Relaxed structures: Si0.90625Sn0.09375/Si0.40625Ge0.59375 on Si0.25Ge0.75(001)

Each layer is strained to the substrate's lattice, and an alloy is one quasirandom cell.

A superlattice of the two layers (Ge29Si64Sn3), relaxed in r2SCAN:
96
Lattice="7.9139 0 0 0 7.9139 0 0 0 33.0149" pbc="T T T"
Si 7.893 0.004 0.741
Si 3.964 3.975 0.729
Si 3.979 7.888 0.729
Si 7.909 3.945 0.752
Si 1.985 0.002 2.012
Si 1.987 3.946 2.06
Si 5.929 3.959 2.09
Si 5.931 7.903 2.1
Si 1.978 5.96 3.343
Si 1.996 1.944 3.372
Si 5.921 1.976 3.428
Si 5.936 5.928 3.45
Si 0.029 1.952 4.702
Si 0.055 5.947 4.724
Si 3.902 5.947 4.731
Si 3.931 1.952 4.768
Si 0.143 3.935 5.984
Si 3.811 3.967 6.037
Si 0.03 0.007 6.084
Si 3.933 7.887 6.134
Sn 5.958 4.038 7.396
Si 5.964 7.836 7.397
Si 1.956 0.016 7.502
Si 1.949 3.934 7.492
Si 1.864 5.934 8.79
Si 1.969 1.975 8.911
Si 6.07 6.061 8.891
Sn 5.928 1.87 9.02
Si 0.038 5.966 10.293
Sn 3.939 5.957 10.287
Si 0.14 1.969 10.406
Si 3.805 1.966 10.415
Si 0.026 3.983 11.674
Si 0.058 7.904 11.712
Si 3.903 0.094 11.808
Si 3.932 3.872 11.779
Si 5.952 0.026 13.026
Si 5.958 3.938 13.038
Si 1.956 3.971 13.088
Si 1.962 7.908 13.132
Si 1.951 1.989 14.424
Si 5.964 1.973 14.398
Si 1.98 5.932 14.439
Si 5.932 5.947 14.357
Si 3.962 1.982 15.72
Si 3.975 5.938 15.74
Si 7.894 5.964 15.723
Si 7.91 1.958 15.76
Si 3.945 0.009 17.068
Si 3.973 3.953 17.059
Ge 7.895 3.971 17.083
Si 0.01 7.908 17.093
Ge 2.011 3.967 18.449
Si 1.985 7.91 18.415
Ge 5.927 0.022 18.465
Ge 5.899 3.939 18.498
Ge 1.981 1.943 19.83
Si 5.931 1.973 19.869
Ge 5.902 5.944 19.907
Ge 2.014 5.977 19.852
Ge 3.978 1.964 21.251
Ge 7.891 1.967 21.255
Ge 0.018 5.946 21.281
Si 3.94 5.95 21.281
Ge 7.911 0.005 22.726
Ge 0.029 3.951 22.693
Ge 3.926 3.978 22.654
Ge 3.957 7.892 22.686
Si 1.995 0.026 24.076
Si 1.991 3.93 24.079
Ge 5.921 3.988 24.086
Si 5.917 7.886 24.082
Si 2.015 1.973 25.426
Ge 2.009 5.939 25.43
Ge 5.9 1.944 25.458
Si 5.903 5.971 25.462
Ge 0.038 1.942 26.815
Si 3.921 1.969 26.836
Si 3.974 5.945 26.839
Ge 7.892 5.971 26.82
Si 3.927 0.002 28.184
Si 3.956 3.954 28.151
Ge 7.912 3.957 28.202
Si 0.03 7.912 28.233
Ge 5.923 0.027 29.565
Ge 5.893 3.926 29.58
Ge 2.019 3.968 29.573
Si 1.991 7.903 29.563
Ge 1.99 1.949 30.959
Si 5.924 1.975 30.97
Ge 5.901 5.934 30.987
Ge 2.014 5.964 30.994
Ge 3.99 1.968 32.382
Ge 7.881 1.976 32.363
Si 3.965 5.938 32.404
Ge 7.907 5.931 32.396
